Relaxed structures: YTi2Ru3

In YTi2Ru3, every Ru atom was replaced by Mn or Fe. Each began in the structure of YTi2Ru3, and the atoms and the lattice relaxed within its symmetry.

YTi2Ru3 (P4/mmm), relaxed in LDA (Quantum ESPRESSO):
{"group": "P4/mmm", "cell": {"a": 3.089, "c": 9.595}, "sites": [["Ru", "1d", 0.5, 0.5, 0.5], ["Ru", "2h", 0.5, 0.5, 0.1957], ["Ti", "2g", 0, 0, 0.3417], ["Y", "1a", 0, 0, 0]]}

YTi2Ru3 (P4/mmm), relaxed in mBEEF (VASP):
{"group": "P4/mmm", "cell": {"a": 3.138, "c": 9.704}, "sites": [["Ru", "1d", 0.5, 0.5, 0.5], ["Ru", "2h", 0.5, 0.5, 0.1962], ["Ti", "2g", 0, 0, 0.3414], ["Y", "1a", 0, 0, 0]]}

YTi2Ru3 (P4/mmm), relaxed in HSE06 (our DFT code):
{"group": "P4/mmm", "cell": {"a": 3.135, "c": 9.666}, "sites": [["Ru", "1d", 0.5, 0.5, 0.5], ["Ru", "2h", 0.5, 0.5, 0.1956], ["Ti", "2g", 0, 0, 0.3411], ["Y", "1a", 0, 0, 0]]}

YTi2Fe3 (P4/mmm), relaxed in PBEsol (our DFT code):
{"group": "P4/mmm", "cell": {"a": 3.003, "c": 9.301}, "sites": [["Fe", "1d", 0.5, 0.5, 0.5], ["Fe", "2h", 0.5, 0.5, 0.2011], ["Ti", "2g", 0, 0, 0.3429], ["Y", "1a", 0, 0, 0]]}

YTi2Fe3 (P4/mmm), relaxed in LDA (Quantum ESPRESSO):
{"group": "P4/mmm", "cell": {"a": 2.967, "c": 9.217}, "sites": [["Fe", "1d", 0.5, 0.5, 0.5], ["Fe", "2h", 0.5, 0.5, 0.2015], ["Ti", "2g", 0, 0, 0.343], ["Y", "1a", 0, 0, 0]]}

YTi2Fe3 (P4/mmm), relaxed in mBEEF (VASP):
{"group": "P4/mmm", "cell": {"a": 3.031, "c": 9.362}, "sites": [["Fe", "1d", 0.5, 0.5, 0.5], ["Fe", "2h", 0.5, 0.5, 0.2004], ["Ti", "2g", 0, 0, 0.3427], ["Y", "1a", 0, 0, 0]]}

YTi2Fe3 (P4/mmm), relaxed in HSE06 (our DFT code):
{"group": "P4/mmm", "cell": {"a": 3.032, "c": 9.316}, "sites": [["Fe", "1d", 0.5, 0.5, 0.5], ["Fe", "2h", 0.5, 0.5, 0.199], ["Ti", "2g", 0, 0, 0.3421], ["Y", "1a", 0, 0, 0]]}

YTi2Mn3 (P4/mmm), held on the lattice of YTi2Ru3, spin-polarized, relaxed in r2SCAN (our DFT code) (doubtful):
{"group": "P4/mmm", "cell": {"a": 3.142, "c": 9.737}, "sites": [["Mn", "1d", 0.5, 0.5, 0.5], ["Mn", "2h", 0.5, 0.5, 0.2125], ["Ti", "2g", 0, 0, 0.3511], ["Y", "1a", 0, 0, 0]]}

YTi2Mn3 (P4/mmm), held on the lattice of YTi2Ru3, spin-polarized, relaxed in PBEsol (our DFT code) (doubtful):
{"group": "P4/mmm", "cell": {"a": 3.116, "c": 9.668}, "sites": [["Mn", "1d", 0.5, 0.5, 0.5], ["Mn", "2h", 0.5, 0.5, 0.2133], ["Ti", "2g", 0, 0, 0.3473], ["Y", "1a", 0, 0, 0]]}

YTi2Mn3 (P4/mmm), held on the lattice of YTi2Ru3, spin-polarized, relaxed in mBEEF (VASP) (doubtful):
{"group": "P4/mmm", "cell": {"a": 3.138, "c": 9.705}, "sites": [["Mn", "1d", 0.5, 0.5, 0.5], ["Mn", "2h", 0.5, 0.5, 0.2207], ["Ti", "2g", 0, 0, 0.3537], ["Y", "1a", 0, 0, 0]]}
